Relaxed surfaces of LaRuGa (P4/nmm)

Miller indices refer to the conventional cell with roughly a = 4.4 Å, c = 6.8 Å. A slab's termination, or an adsorbate's site, needn't be the most stable one. Unless it was free, the lattice is the bulk crystal's, which may come from another functional.

A (001) slab (4 Ga, 4 La and 4 Ru atoms), relaxed in RPBE:
12
Lattice="4.5486 0 0 0 4.5486 0 0 0 26.5429" pbc="T T F"
La 3.411 3.411 7.866
Ga 1.137 1.137 8.54
Ru 3.411 1.137 9.804
Ru 1.137 3.411 9.804
Ga 3.411 3.411 11.084
La 1.137 1.137 11.809
La 3.411 3.411 14.734
Ga 1.137 1.137 15.459
Ru 3.411 1.137 16.739
Ru 1.137 3.411 16.739
Ga 3.411 3.411 18.003
La 1.137 1.137 18.676

A (001) slab with N added as an adsorbate (8 Ga, 8 La, 1 N and 8 Ru atoms), relaxed in RPBE with the first 14 atoms held:
25
Lattice="4.5486 4.5486 0 -4.5486 4.5486 0 0 0 26.5429" pbc="T T F"
La -1.137 3.411 6.616
La 3.411 3.411 6.616
Ga 1.137 1.137 7.29
Ga 1.137 5.686 7.29
Ru -1.137 1.137 8.554
Ru -3.411 3.411 8.554
Ru 1.137 3.411 8.554
Ru -1.137 5.686 8.554
Ga -1.137 3.411 9.834
Ga 3.411 3.411 9.834
La 1.137 1.137 10.559
La 1.137 5.686 10.559
La -1.137 3.411 13.484
La 3.411 3.411 13.484
Ga 1.092 1.136 14.271
Ga 1.092 5.686 14.271
Ru 1.096 3.411 15.462
Ru -1.193 5.638 15.484
Ru 3.355 5.734 15.484
Ru 1.045 7.96 15.507
Ga -1.21 3.411 16.707
Ga 3.362 3.411 16.652
La 1.18 1.211 17.609
La 1.18 5.611 17.609
N 1.694 3.411 17.767

A (001) slab with N added as an adsorbate (8 Ga, 8 La, 1 N and 8 Ru atoms), relaxed in RPBE with the first 14 atoms held:
25
Lattice="4.5486 4.5486 0 -4.5486 4.5486 0 0 0 26.5429" pbc="T T F"
La -1.137 3.411 6.616
La 3.411 3.411 6.616
Ga 1.137 1.137 7.29
Ga 1.137 5.686 7.29
Ru -1.137 1.137 8.554
Ru -3.411 3.411 8.554
Ru 1.137 3.411 8.554
Ru -1.137 5.686 8.554
Ga -1.137 3.411 9.834
Ga 3.411 3.411 9.834
La 1.137 1.137 10.559
La 1.137 5.686 10.559
La -1.137 3.411 13.484
La 3.411 3.411 13.484
Ga 1.137 1.149 14.268
Ga 1.137 5.674 14.268
Ru -3.411 3.411 15.405
Ru -1.137 1.137 15.509
Ru 1.137 3.411 15.497
Ru -1.137 5.686 15.509
Ga -1.169 3.411 16.701
Ga -1.105 7.96 16.701
N -3.411 3.411 17.588
La -3.411 5.662 17.601
La 1.137 5.71 17.601
